Relaxed structures: Pnma PtGe(101) on P6/mmm VB2(10-11)

3 cells of PtGe(101) on 8 of VB2(10-11), with [10-1] along [2-1-1-3]; the film is strained by +1.2% and +0.3% in the plane and −0.5% along its normal. The learned potential PET-MAD placed the film on the substrate, for up to three pairs of terminations. DFT then relaxed up to 6 Å on each side of the interface, with the rest of the substrate held and the rest of the film rigid, and the same atoms of each slab alone.

The interface (96 B, 36 Ge, 36 Pt and 48 V atoms), relaxed in r2SCAN+rVV10:
216
Lattice="-2.9856 -7.9332 0 10.4496 -3.9666 0 0 0 38.4" pbc="T T F"
B 4.479 -10.687 7.661
B 7.465 -10.687 7.661
B 0.001 -6.72 7.661
B 2.987 -6.72 7.661
B 5.972 -6.72 7.661
B 8.958 -6.72 7.661
B 1.494 -2.754 7.661
B 4.479 -2.754 7.661
B 2.986 -10.05 8.086
B 5.971 -10.05 8.086
V -1.493 -8.338 8.083
V 1.493 -8.338 8.083
V 4.478 -8.338 8.083
V 7.464 -8.338 8.083
B -1.493 -6.083 8.086
B 1.493 -6.083 8.086
B 4.479 -6.083 8.086
B 7.464 -6.083 8.086
V 0 -4.371 8.083
V 2.985 -4.371 8.083
V 5.971 -4.371 8.083
V 8.957 -4.371 8.083
B 0 -2.117 8.086
B 2.986 -2.117 8.086
B 0 -8.994 9.584
B 2.986 -8.994 9.584
B 5.972 -8.994 9.584
B -1.493 -5.028 9.584
B 1.493 -5.028 9.584
B 4.479 -5.028 9.584
B 7.464 -5.028 9.584
B 0 -1.061 9.584
V 4.479 -10.692 9.956
V 7.465 -10.692 9.956
V 0.001 -6.725 9.956
V 2.986 -6.725 9.956
V 5.972 -6.725 9.956
V 8.958 -6.725 9.956
V 1.494 -2.759 9.956
V 4.479 -2.759 9.956
B -1.493 -8.428 10.246
B 1.493 -8.428 10.246
B 4.479 -8.428 10.246
B 7.464 -8.428 10.246
B 0 -4.462 10.246
B 2.986 -4.462 10.246
B 5.971 -4.462 10.246
B 8.957 -4.462 10.246
B 5.971 -11.277 11.558
B -1.493 -7.311 11.558
B 1.492 -7.311 11.558
B 4.478 -7.311 11.558
B 7.464 -7.311 11.558
B 0 -3.344 11.558
B 2.985 -3.344 11.558
B 5.971 -3.344 11.558
V 0 -9.023 11.88
V 2.986 -9.023 11.88
V 5.971 -9.023 11.88
V -1.493 -5.056 11.88
V 1.493 -5.056 11.88
V 4.478 -5.056 11.88
V 7.464 -5.056 11.88
V 0 -1.09 11.88
B 4.478 -10.725 12.207
B 7.464 -10.725 12.207
B 0 -6.759 12.207
B 2.986 -6.759 12.207
B 5.971 -6.759 12.207
B 8.957 -6.759 12.207
B 1.493 -2.792 12.207
B 4.478 -2.792 12.207
B 1.493 -9.602 13.514
B 4.478 -9.602 13.514
B 7.464 -9.602 13.514
B 0 -5.635 13.514
B 2.986 -5.635 13.514
B 5.971 -5.635 13.514
B 8.957 -5.635 13.514
B 1.493 -1.668 13.514
V 5.972 -11.302 13.819
V -1.496 -7.336 13.831
V 1.487 -7.33 13.833
V 4.478 -7.328 13.834
V 7.465 -7.336 13.834
V 0.002 -3.375 13.829
V 2.978 -3.363 13.831
V 5.971 -3.369 13.815
B -0.002 -9.037 14.167
B 2.982 -9.032 14.167
B 5.969 -9.033 14.162
B -1.489 -5.073 14.169
B 1.493 -5.074 14.172
B 4.476 -5.077 14.166
B 7.464 -5.08 14.157
B -0.002 -1.112 14.165
B 7.465 -3.948 15.441
B 7.459 -11.877 15.464
B 0.006 -7.907 15.474
B 2.982 -7.9 15.476
B 5.969 -7.907 15.483
B 8.957 -7.915 15.489
B 1.493 -3.949 15.486
B 4.476 -3.937 15.453
V 1.493 -9.595 15.78
V 4.478 -9.6 15.766
V 7.457 -9.61 15.767
V 5.979 -5.654 15.795
V 0.003 -5.643 15.814
V 2.997 -5.634 15.802
V 8.962 -5.646 15.798
V 1.476 -1.677 15.803
B 5.961 -11.306 16.108
B -1.499 -7.36 16.132
B 5.981 -3.376 16.091
B 7.466 -7.36 16.159
B 1.489 -7.33 16.177
B 4.474 -7.34 16.164
B -0.005 -3.397 16.154
B 2.981 -3.385 16.152
B 5.937 -10.197 17.452
B -1.482 -6.249 17.471
B -0.008 -2.271 17.484
B 5.973 -2.299 17.46
B 7.475 -6.267 17.557
B 1.515 -6.24 17.629
B 4.488 -6.248 17.569
V 4.537 -4.008 17.608
V 7.475 -3.977 17.608
B 2.971 -2.304 17.57
V -0.021 -7.986 17.666
V 5.957 -7.968 17.694
V 2.978 -7.935 17.653
V -1.482 -4.019 17.722
V 1.495 -3.989 17.669
V 10.424 -3.974 17.68
B 7.453 -9.64 18.014
B 4.435 -9.635 18.137
B 5.984 -5.678 18.144
B 8.935 -5.642 18.125
B 4.487 -1.787 18.075
B 1.49 -1.713 18.113
B -0.013 -5.731 18.207
B 3.018 -5.623 18.211
Pt -0.044 -2.4 19.73
Pt 3.332 -4.191 19.905
Ge 5.072 -10.852 19.983
Pt 4.098 -8.546 20.032
Ge -1.899 -7.982 19.994
Pt 6.856 -5.102 20.027
Pt 7.299 -9.605 20.103
Ge 1.63 -9.279 20.086
Pt 0.39 -7.098 20.13
Ge -0.757 -4.784 20.364
Ge 6.206 -7.397 20.742
Ge 2.746 -6.407 20.682
Ge 1.648 -3.335 21.482
Ge 8.691 -6.017 21.554
Ge 5.072 -4.684 21.604
Ge 3.491 -9.472 22.332
Ge 6.974 -10.698 22.35
Ge -0.012 -8.034 22.387
Pt 0.832 -5.62 22.445
Pt 4.057 -2.41 22.384
Pt 0.648 -1.103 22.379
Pt 7.842 -8.313 22.515
Pt 4.34 -7.114 22.518
Pt 7.641 -3.793 22.475
Pt 1.972 -8.048 24.048
Pt 1.73 -3.392 24.012
Pt 5.466 -9.384 24.067
Pt -1.514 -6.716 24.057
Pt 8.722 -6.069 24.063
Ge 2.833 -5.69 24.136
Pt 5.202 -4.754 24.058
Ge 6.349 -7.023 24.173
Ge -0.61 -4.37 24.159
Ge 7.553 -3.804 24.895
Ge 4.07 -2.482 24.895
Ge 0.587 -1.16 24.895
Ge 7.111 -10.284 25.713
Ge 3.627 -8.962 25.713
Ge 0.144 -7.64 25.713
Ge 8.326 -7.044 26.483
Ge 4.843 -5.721 26.483
Ge 1.36 -4.399 26.483
Pt 5.98 -8 26.553
Pt 2.497 -6.677 26.553
Pt -0.986 -5.355 26.553
Pt 9.207 -4.707 26.57
Pt 5.723 -3.384 26.57
Pt 2.24 -2.062 26.57
Pt 7.082 -10.361 28.145
Pt 3.598 -9.039 28.145
Pt 0.115 -7.717 28.145
Pt 6.83 -5.726 28.189
Pt 3.346 -4.404 28.189
Pt -0.137 -3.081 28.189
Ge 7.731 -3.329 28.308
Ge 4.248 -2.006 28.308
Ge 0.764 -0.684 28.308
Ge 5.971 -7.988 29.06
Ge 2.487 -6.666 29.06
Ge -0.996 -5.344 29.06
Ge 8.513 -6.52 30.127
Ge 5.03 -5.198 30.127
Ge 1.547 -3.875 30.127
Pt 7.422 -4.156 30.542
Pt 3.939 -2.834 30.542
Pt 0.456 -1.512 30.542
Pt 7.635 -8.849 30.553
Pt 4.152 -7.527 30.553
Pt 0.669 -6.205 30.553
Ge 6.76 -11.206 30.794
Ge 3.277 -9.884 30.794
Ge -0.206 -8.562 30.794

The strained slab of Pnma PtGe(101) alone (36 Ge and 36 Pt atoms), relaxed in r2SCAN+rVV10:
72
Lattice="-2.9856 -7.9332 0 10.4496 -3.9666 0 0 0 24" pbc="T T F"
Ge 4.94 -10.748 6.52
Ge 1.457 -9.425 6.521
Ge -2.026 -8.104 6.52
Pt 7.257 -9.893 6.717
Pt 3.775 -8.571 6.718
Pt 0.291 -7.249 6.717
Pt 7.053 -5.143 6.802
Pt 3.57 -3.82 6.802
Pt 0.086 -2.498 6.802
Ge 6.171 -7.48 7.232
Ge 2.688 -6.158 7.232
Ge -0.795 -4.836 7.232
Ge 8.691 -6.077 8.262
Ge 5.208 -4.754 8.262
Ge 1.724 -3.432 8.262
Ge 6.942 -10.693 8.979
Ge 3.459 -9.371 8.979
Ge -0.024 -8.049 8.979
Pt 7.828 -8.355 9.144
Pt 4.345 -7.033 9.144
Pt 0.862 -5.71 9.143
Pt 7.604 -3.628 9.176
Pt 4.121 -2.306 9.176
Pt 0.638 -0.984 9.176
Pt 8.708 -5.995 10.748
Pt 5.224 -4.672 10.748
Pt 1.741 -3.35 10.748
Pt 5.482 -9.3 10.763
Pt 1.999 -7.978 10.763
Ge 6.356 -6.963 10.819
Pt -1.484 -6.656 10.763
Ge 2.873 -5.641 10.819
Ge -0.611 -4.319 10.819
Ge 7.565 -3.749 11.589
Ge 4.082 -2.427 11.589
Ge 0.599 -1.105 11.589
Ge 7.123 -10.229 12.407
Ge 3.64 -8.907 12.407
Ge 0.156 -7.585 12.407
Pt 5.992 -7.945 13.247
Ge 8.338 -6.989 13.177
Pt 2.509 -6.622 13.247
Ge 4.855 -5.666 13.177
Pt -0.974 -5.3 13.247
Ge 1.372 -4.344 13.177
Pt 9.219 -4.652 13.264
Pt 5.736 -3.33 13.264
Pt 2.252 -2.007 13.264
Pt 7.094 -10.306 14.839
Pt 3.61 -8.984 14.839
Pt 0.127 -7.662 14.839
Pt 6.842 -5.671 14.883
Pt 3.358 -4.349 14.883
Pt -0.125 -3.026 14.883
Ge 7.743 -3.274 15.002
Ge 4.26 -1.952 15.002
Ge 0.776 -0.629 15.002
Ge 5.983 -7.933 15.754
Ge 2.499 -6.611 15.754
Ge -0.984 -5.289 15.754
Ge 8.525 -6.465 16.821
Ge 5.042 -5.143 16.821
Ge 1.559 -3.821 16.821
Pt 7.647 -8.794 17.247
Pt 4.164 -7.472 17.247
Pt 0.681 -6.15 17.247
Pt 7.434 -4.101 17.236
Pt 3.951 -2.779 17.236
Pt 0.467 -1.457 17.236
Ge 6.772 -11.151 17.488
Ge 3.289 -9.829 17.488
Ge -0.194 -8.507 17.488

The interface (96 B, 36 Ge, 36 Pt and 48 V atoms), relaxed in r2SCAN+rVV10:
216
Lattice="-2.9856 -7.9332 0 10.4496 -3.9666 0 0 0 38.4" pbc="T T F"
B 4.479 -10.687 7.488
B 7.465 -10.687 7.488
B 0.001 -6.72 7.488
B 2.987 -6.72 7.488
B 5.972 -6.72 7.488
B 8.958 -6.72 7.488
B 1.494 -2.754 7.488
B 4.479 -2.754 7.488
B 2.986 -10.05 7.913
B 5.971 -10.05 7.913
V -1.493 -8.338 7.91
V 1.493 -8.338 7.91
V 4.478 -8.338 7.91
V 7.464 -8.338 7.91
B -1.493 -6.083 7.913
B 1.493 -6.083 7.913
B 4.479 -6.083 7.913
B 7.464 -6.083 7.913
V 0 -4.371 7.91
V 2.985 -4.371 7.91
V 5.971 -4.371 7.91
V 8.957 -4.371 7.91
B 0 -2.117 7.913
B 2.986 -2.117 7.913
B 0 -8.994 9.411
B 2.986 -8.994 9.411
B 5.972 -8.994 9.411
B -1.493 -5.028 9.411
B 1.493 -5.028 9.411
B 4.479 -5.028 9.411
B 7.464 -5.028 9.411
B 0 -1.061 9.411
V 4.479 -10.692 9.783
V 7.465 -10.692 9.783
V 0.001 -6.725 9.783
V 2.986 -6.725 9.783
V 5.972 -6.725 9.783
V 8.958 -6.725 9.783
V 1.494 -2.759 9.783
V 4.479 -2.759 9.783
B -1.493 -8.428 10.073
B 1.493 -8.428 10.073
B 4.479 -8.428 10.073
B 7.464 -8.428 10.073
B 0 -4.462 10.073
B 2.986 -4.462 10.073
B 5.971 -4.462 10.073
B 8.957 -4.462 10.073
B 5.971 -11.277 11.385
B -1.493 -7.311 11.385
B 1.492 -7.311 11.385
B 4.478 -7.311 11.385
B 7.464 -7.311 11.385
B 0 -3.344 11.385
B 2.985 -3.344 11.385
B 5.971 -3.344 11.385
V 0 -9.023 11.707
V 2.986 -9.023 11.707
V 5.971 -9.023 11.707
V -1.493 -5.056 11.707
V 1.493 -5.056 11.707
V 4.478 -5.056 11.707
V 7.464 -5.056 11.707
V 0 -1.09 11.707
B 4.478 -10.725 12.034
B 7.464 -10.725 12.034
B 0 -6.759 12.034
B 2.986 -6.759 12.034
B 5.971 -6.759 12.034
B 8.957 -6.759 12.034
B 1.493 -2.792 12.034
B 4.478 -2.792 12.034
B 1.493 -9.602 13.341
B 4.478 -9.602 13.341
B 7.464 -9.602 13.341
B 0 -5.635 13.341
B 2.986 -5.635 13.341
B 5.971 -5.635 13.341
B 8.957 -5.635 13.341
B 1.493 -1.668 13.341
V 2.984 -3.371 13.642
V 5.965 -11.305 13.661
V -1.494 -7.331 13.663
V 1.49 -7.333 13.656
V 4.477 -7.34 13.655
V 7.458 -7.33 13.665
V -0.004 -3.364 13.65
V 5.973 -3.369 13.656
B 0.001 -9.034 13.988
B 2.988 -9.038 13.992
B 5.973 -9.041 13.999
B -1.496 -5.079 14.001
B 1.49 -5.083 13.983
B 4.479 -5.078 13.983
B 7.464 -5.072 13.994
B -0.004 -1.102 13.995
B 7.461 -11.875 15.312
B 0.001 -7.914 15.313
B 2.986 -7.924 15.319
B 5.974 -7.919 15.32
B 8.947 -7.912 15.3
B 1.488 -3.951 15.265
B 4.477 -3.945 15.273
B 7.467 -3.944 15.309
V 1.492 -9.608 15.595
V 4.487 -9.609 15.627
V 7.472 -9.61 15.646
V -0.008 -5.658 15.643
V 2.985 -5.655 15.62
V 5.962 -5.647 15.62
V 8.958 -5.635 15.624
V 1.495 -1.679 15.593
B 0.002 -3.388 15.929
B 2.975 -3.377 15.914
B 5.966 -11.308 15.999
B -1.492 -7.354 15.986
B 1.495 -7.367 15.99
B 4.477 -7.377 15.98
B 7.452 -7.348 15.989
B 5.969 -3.388 15.953
B 2.97 -2.263 17.24
B -1.483 -6.248 17.345
B 4.48 -6.239 17.288
B 0.01 -2.298 17.276
B 5.971 -2.288 17.302
B 5.968 -10.189 17.371
B 1.508 -6.277 17.369
B 7.452 -6.26 17.409
V 1.496 -3.996 17.445
V 4.447 -3.994 17.445
V 5.983 -7.953 17.537
V -1.466 -3.992 17.493
V 7.441 -4.001 17.518
V 0.018 -0.008 17.517
V -0.006 -7.968 17.55
V 3.01 -8.004 17.557
B 2.963 -5.657 17.903
B 5.966 -5.663 17.923
B 8.975 -5.722 17.86
B 1.464 -1.708 17.949
B 4.461 -1.743 17.906
B 7.488 -9.618 18.028
B 0.006 -5.716 18.009
B 4.464 -9.717 18.051
Pt 4.382 -6.159 19.521
Ge 2.241 -3.096 19.581
Ge 5.456 -3.742 19.654
Ge 9.2 -5.223 19.795
Pt 0.158 -4.589 19.798
Pt 7.785 -8.326 19.895
Pt 1.291 -0.759 19.949
Ge 7.143 -10.641 19.984
Pt 1.212 -9.424 20.033
Ge 3.707 -8.649 20.057
Ge 0.268 -7.035 20.157
Pt 7.73 -3.204 20.191
Ge 6.138 -7.014 21.15
Ge 2.938 -5.452 21.631
Pt -1.623 -6.525 21.845
Pt 1.983 -7.671 21.948
Pt 8.258 -5.977 21.906
Pt 5.38 -4.796 21.911
Pt 1.65 -3.301 21.938
Pt 5.341 -9.149 21.963
Ge -0.848 -4.089 21.99
Ge 4.047 -2.341 22.464
Ge 0.572 -1.022 22.516
Ge 7.534 -3.603 22.697
Ge 0.055 -7.466 23.522
Ge 7.02 -10.09 23.552
Ge 3.539 -8.745 23.564
Ge 8.185 -6.896 24.239
Ge 4.79 -5.614 24.196
Ge 1.296 -4.239 24.246
Pt 9.229 -4.584 24.283
Pt 5.62 -3.196 24.304
Pt 2.233 -1.885 24.312
Pt 5.882 -7.887 24.437
Pt 2.414 -6.467 24.395
Pt -1.052 -5.213 24.353
Pt 6.762 -5.57 25.927
Pt 3.279 -4.247 25.927
Pt -0.204 -2.925 25.927
Pt 7.02 -10.192 26.006
Pt 3.537 -8.87 26.006
Pt 0.054 -7.548 26.006
Ge 7.651 -3.206 26.081
Ge 4.168 -1.883 26.081
Ge 0.684 -0.561 26.081
Ge 5.883 -7.908 26.826
Ge 2.4 -6.586 26.826
Ge -1.083 -5.263 26.826
Ge 8.418 -6.455 27.683
Ge 4.935 -5.133 27.683
Ge 1.451 -3.81 27.683
Pt 7.267 -4.24 28.404
Pt 3.784 -2.918 28.404
Pt 0.301 -1.596 28.404
Ge 6.656 -11.144 28.473
Ge 3.173 -9.822 28.473
Pt 7.557 -8.751 28.487
Ge -0.31 -8.5 28.473
Pt 4.074 -7.429 28.487
Pt 0.591 -6.106 28.487
Pt 5.151 -9.854 29.949
Pt 1.668 -8.532 29.949
Pt -1.815 -7.21 29.949
Pt 8.407 -6.491 30.142
Pt 4.924 -5.169 30.142
Pt 1.441 -3.846 30.142
Ge 6.026 -7.513 30.335
Ge 2.543 -6.19 30.335
Ge -0.94 -4.868 30.335
Ge 7.267 -4.228 30.906
Ge 3.784 -2.906 30.906
Ge 0.3 -1.584 30.906

The strained slab of Pnma PtGe(101) alone (36 Ge and 36 Pt atoms), relaxed in r2SCAN+rVV10:
72
Lattice="-2.9856 -7.9332 0 10.4496 -3.9666 0 0 0 25.6" pbc="T T F"
Ge 8.56 -5.997 7.102
Ge 5.07 -4.673 7.102
Ge 1.589 -3.358 7.101
Ge 6.806 -10.671 7.613
Ge 3.321 -9.346 7.613
Ge -0.159 -8.019 7.613
Pt 7.423 -3.738 7.865
Pt 3.937 -2.413 7.861
Pt 0.461 -1.095 7.862
Pt 7.685 -8.336 8.007
Pt 4.196 -7.01 8.005
Pt 0.717 -5.688 8.007
Pt 5.305 -9.363 9.482
Pt 1.821 -8.04 9.479
Ge 6.194 -7.001 9.46
Pt -1.662 -6.719 9.479
Ge 2.711 -5.678 9.469
Ge -0.772 -4.357 9.47
Pt 8.555 -6.024 9.611
Pt 5.073 -4.702 9.611
Pt 1.589 -3.378 9.611
Ge 7.421 -3.75 10.303
Ge 3.938 -2.427 10.3
Ge 0.454 -1.104 10.301
Ge 6.962 -10.248 11.16
Ge 3.479 -8.926 11.16
Ge -0.004 -7.604 11.16
Ge 8.175 -7.037 11.898
Ge 4.692 -5.715 11.898
Ge 1.209 -4.393 11.899
Pt 5.825 -7.992 12.009
Pt 2.342 -6.671 12.009
Pt -1.142 -5.348 12.008
Pt 9.067 -4.661 12.034
Pt 5.582 -3.338 12.034
Pt 2.1 -2.015 12.034
Pt 6.684 -5.702 13.572
Pt 3.2 -4.38 13.572
Pt -0.283 -3.058 13.572
Pt 6.942 -10.325 13.651
Pt 3.459 -9.003 13.651
Pt -0.024 -7.681 13.651
Ge 7.572 -3.339 13.726
Ge 4.089 -2.016 13.726
Ge 0.606 -0.694 13.726
Ge 5.805 -8.041 14.471
Ge 2.322 -6.718 14.471
Ge -1.161 -5.396 14.471
Ge 8.34 -6.588 15.327
Ge 4.856 -5.266 15.327
Ge 1.373 -3.943 15.327
Pt 7.189 -4.373 16.049
Pt 3.705 -3.051 16.049
Pt 0.222 -1.728 16.049
Ge 6.578 -11.277 16.118
Ge 3.095 -9.955 16.118
Pt 7.479 -8.884 16.132
Ge -0.388 -8.633 16.118
Pt 3.996 -7.561 16.132
Pt 0.513 -6.239 16.132
Pt 5.073 -9.987 17.594
Pt 1.59 -8.665 17.594
Pt -1.894 -7.343 17.594
Pt 8.329 -6.624 17.786
Pt 4.846 -5.301 17.786
Pt 1.363 -3.979 17.786
Ge 5.948 -7.645 17.98
Ge 2.465 -6.323 17.98
Ge -1.018 -5.001 17.98
Ge 7.188 -4.361 18.551
Ge 3.705 -3.039 18.551
Ge 0.222 -1.716 18.551
